Relaxed crystal structures

Cu3VO4 (I-42m), relaxed in HSE06+D3:
{"group": "I-42m", "cell": {"a": 4.535, "c": 8.892}, "sites": [["V", "2a", 0, 0, 0], ["Cu", "2b", 0, 0, 0.5], ["Cu", "4d", 0, 0.5, 0.25], ["O", "8i", 0.2192, 0.2192, 0.1113]]}

VSbO5 (C2/c), relaxed in r2SCAN+U+rVV10:
{"group": "C2/c", "cell": {"a": 6.964, "b": 8.632, "c": 7.154, "beta": 113.24}, "sites": [["Sb", "4b", 0, 0.5, 0], ["V", "4e", 0, 0.1658, 0.25], ["O", "8f", 0.2004, 0.0551, 0.4136], ["O", "8f", 0.0869, 0.2877, 0.1142], ["O", "4e", 0, 0.5811, 0.25]]}

VSbO5 (P212121), relaxed in r2SCAN+U+rVV10:
{"group": "P2_12_12_1", "cell": {"a": 11.646, "b": 5.331, "c": 6.775}, "sites": [["Sb", "4a", 0.0569, 0.2543, 0.5946], ["V", "4a", 0.1565, 0.7726, 0.2863], ["O", "4a", 0.0246, 0.9337, 0.7067], ["O", "4a", 0.139, 0.069, 0.3811], ["O", "4a", 0.1042, 0.558, 0.4461], ["O", "4a", 0.2014, 0.2828, 0.7464], ["O", "4a", 0.9153, 0.2482, 0.431]]}

VSbO5 (P21), relaxed in r2SCAN+U+rVV10:
{"group": "P2_1", "cell": {"a": 13.42, "b": 5.255, "c": 13.442, "beta": 119.73}, "sites": [["V", "2a", 0.1531, 0, 0.3142], ["V", "2a", 0.1904, 0.9829, 0.8467], ["V", "2a", 0.3131, 0.4381, 0.6578], ["V", "2a", 0.3429, 0.5284, 0.1908], ["Sb", "2a", 0.0478, 0.4752, 0.1081], ["Sb", "2a", 0.1074, 0.9637, 0.5506], ["Sb", "2a", 0.3937, 0.4949, 0.9502], ["Sb", "2a", 0.4481, 0.0182, 0.3929], ["O", "2a", 0.0083, 0.6577, 0.9707], ["O", "2a", 0.0282, 0.278, 0.4854], ["O", "2a", 0.0881, 0.2817, 0.2515], ["O", "2a", 0.099, 0.0431, 0.8986], ["O", "2a", 0.1082, 0.8931, 0.4059], ["O", "2a", 0.1183, 0.7769, 0.2117], ["O", "2a", 0.1258, 0.0481, 0.704], ["O", "2a", 0.205, 0.422, 0.1324], ["O", "2a", 0.2089, 0.6608, 0.6192], ["O", "2a", 0.2418, 0.677, 0.8691], ["O", "2a", 0.2535, 0.1478, 0.6028], ["O", "2a", 0.2975, 0.062, 0.385], ["O", "2a", 0.3009, 0.1829, 0.9219], ["O", "2a", 0.3624, 0.8306, 0.2448], ["O", "2a", 0.3857, 0.5395, 0.0915], ["O", "2a", 0.389, 0.4187, 0.8038], ["O", "2a", 0.4044, 0.495, 0.608], ["O", "2a", 0.4257, 0.3225, 0.2969], ["O", "2a", 0.4654, 0.8144, 0.9601], ["O", "2a", 0.4713, 0.6936, 0.4648]]}

SnV2O7 (Pa-3), relaxed in r2SCAN+U+rVV10:
{"group": "Pa-3", "cell": {"a": 8.733}, "sites": [["Sn", "4a", 0, 0, 0], ["V", "8c", 0.3832, 0.3832, 0.3832], ["O", "4b", 0.5, 0.5, 0.5], ["O", "24d", 0.4385, 0.1995, 0.399]]}

VSbO5 (P41212), relaxed in r2SCAN+U+rVV10:
{"group": "P4_12_12", "cell": {"a": 9.245, "c": 5.031}, "sites": [["Sb", "4a", 0.0974, 0.0974, 0], ["V", "4a", 0.7165, 0.7165, 0], ["O", "4a", 0.4445, 0.4445, 0], ["O", "8b", 0.1681, 0.2504, 0.7569], ["O", "8b", 0.9619, 0.2387, 0.1664]]}

VSbO5 (P212121), relaxed in r2SCAN+U+rVV10:
{"group": "P2_12_12_1", "cell": {"a": 9.476, "b": 8.884, "c": 5.003}, "sites": [["Sb", "4a", 0.3467, 0.098, 0.1307], ["V", "4a", 0.5323, 0.2803, 0.6453], ["O", "4a", 0.2201, 0.0737, 0.8298], ["O", "4a", 0.4359, 0.2659, 0.934], ["O", "4a", 0.4818, 0.1461, 0.422], ["O", "4a", 0.209, 0.2413, 0.2912], ["O", "4a", 0.491, -0.0406, 0.9708]]}

VSbO5 (Pnma), relaxed in r2SCAN+U+rVV10:
{"group": "Pnma", "cell": {"a": 7.309, "b": 6.763, "c": 7.684}, "sites": [["Sb", "4c", 0.1205, 0.25, 0.2558], ["V", "4c", 0.8741, 0.25, 0.8631], ["O", "4c", 0.6869, 0.25, -0.0064], ["O", "4c", 0.0547, 0.25, 1.0025], ["O", "8d", 0.8775, 0.0429, 0.736], ["O", "4c", 0.3689, 0.25, 0.1729]]}
